Computed properties of CdB2O4 (Cccm)

CdB2O4 was built from CaB2S4 (Cccm; itself a constructed crystal) by replacing S by O, then replacing Ca by Cd.

How was it computed?
r2SCAN: meta-GGA DFT (VASP), gave the structure
HSE06: hybrid DFT (VASP), at the r2SCAN geometry
PBEsol: plane-wave DFT (VASP), relaxed for itself

Computing times, on virtual CPUs of a shared Intel Xeon server
Method | k-points | One run
r2SCAN (VASP) | 7×7×3 | 4.4 min on 1 CPU
PBEsol (VASP) | 7×7×3 | 1.7 min on 1 CPU
r2SCAN-L (VASP) | 7×7×3 | 2.6 min on 1 CPU
SCAN (VASP) | 7×7×3 | 6.3 min on 1 CPU
HSE06 (VASP) | 4×4×2 | 2.9 min on 16 CPUs
HSE06+BSE (VASP) | 6×6×3 | 11 min on 16 CPUs
One run is the wall time to compute the 14-atom cell from scratch, at fixed geometry with those k-points, plus any analysis of its bands, orbitals and charges, which differs between methods. The time of a method with +BSE in its name includes its semilocal bands and screening, but not the run whose gap it borrows.

Optical values are for the mean permittivity over polarisations, from direct transitions, broadened by 0.1 eV or more, and lack excitons, local fields and phonons. They have a k-mesh of their own (12×12×6), which can leave them a few per cent off. For HSE06 they come from the transitions of r2SCAN, all moved by the difference between the direct gaps, which can jump by a few tenths of an eV where that gap changes its k-point or its bands. The onset of absorption is not the band gap. In tests on known crystals, it was typically 23% too low in PBEsol and 8% too low in r2SCAN, but 9% too high with the hybrid HSE06. In tests on transparent crystals, the index at 589 nm was typically 11% too high in PBEsol and 6% too high in r2SCAN, and 3 or 4% off with the hybrid HSE06.

Where are the atoms?
The crystal is orthorhombic (Cccm). Its primitive cell in POSCAR format:
CdB2O4
1.0
2.0245 -4.0376 0
2.0245 4.0376 0
0 0 8.0904
B O Cd
4 8 2
Direct
0.7424 0.2583 0
0.2576 0.7417 0
0.2583 0.7424 0.5
0.7417 0.2576 0.5
0 0.5 0.1342
0 0.5 0.8658
0.5 0 0.3658
0.5 0 0.6342
0.3562 0.1246 0
0.6438 0.8754 0
0.1246 0.3562 0.5
0.8754 0.6438 0.5
0 0 0.25
0 0 0.75

What does the calculation predict?
Property | r2SCAN | HSE06 | PBEsol
Band gap (eV) | 3.71 | 4.91 | 3.07
Formation energy (eV/atom) | −2.146 | n/a | −2.030
Volume per atom (Å³) | 9.45 | n/a | 9.41
Onset of strong absorption (10 per μm), in eV | 5.65 | 6.39 | 5.04
Reflectance at 589 nm (%) | 8.0 | 7.0 | 9.7
Refractive index at 589 nm | 1.79 | 1.72 | 1.90

In r2SCAN the gap is direct; the valence edge is mainly O p; the conduction edge is mainly Cd s and O s. Excitons were added by the Bethe-Salpeter equation (HSE06+BSE, in VASP), on PBEsol bands moved rigidly to the gap of HSE06. The equation's k-mesh and limited bands can put its refractive index 5% off, or 10% near the absorption edge. HSE06's gap is often 1 to 3 eV too narrow in a wide-gap crystal, and about 1 eV in a thin film, which puts the excitons too low by as much, and an index up to 15% too high. In HSE06+BSE, the mean refractive index at 589 nm is 1.89.

What is known of its stability?
At 0 K, PBEsol finds no imaginary vibration at the zone centre.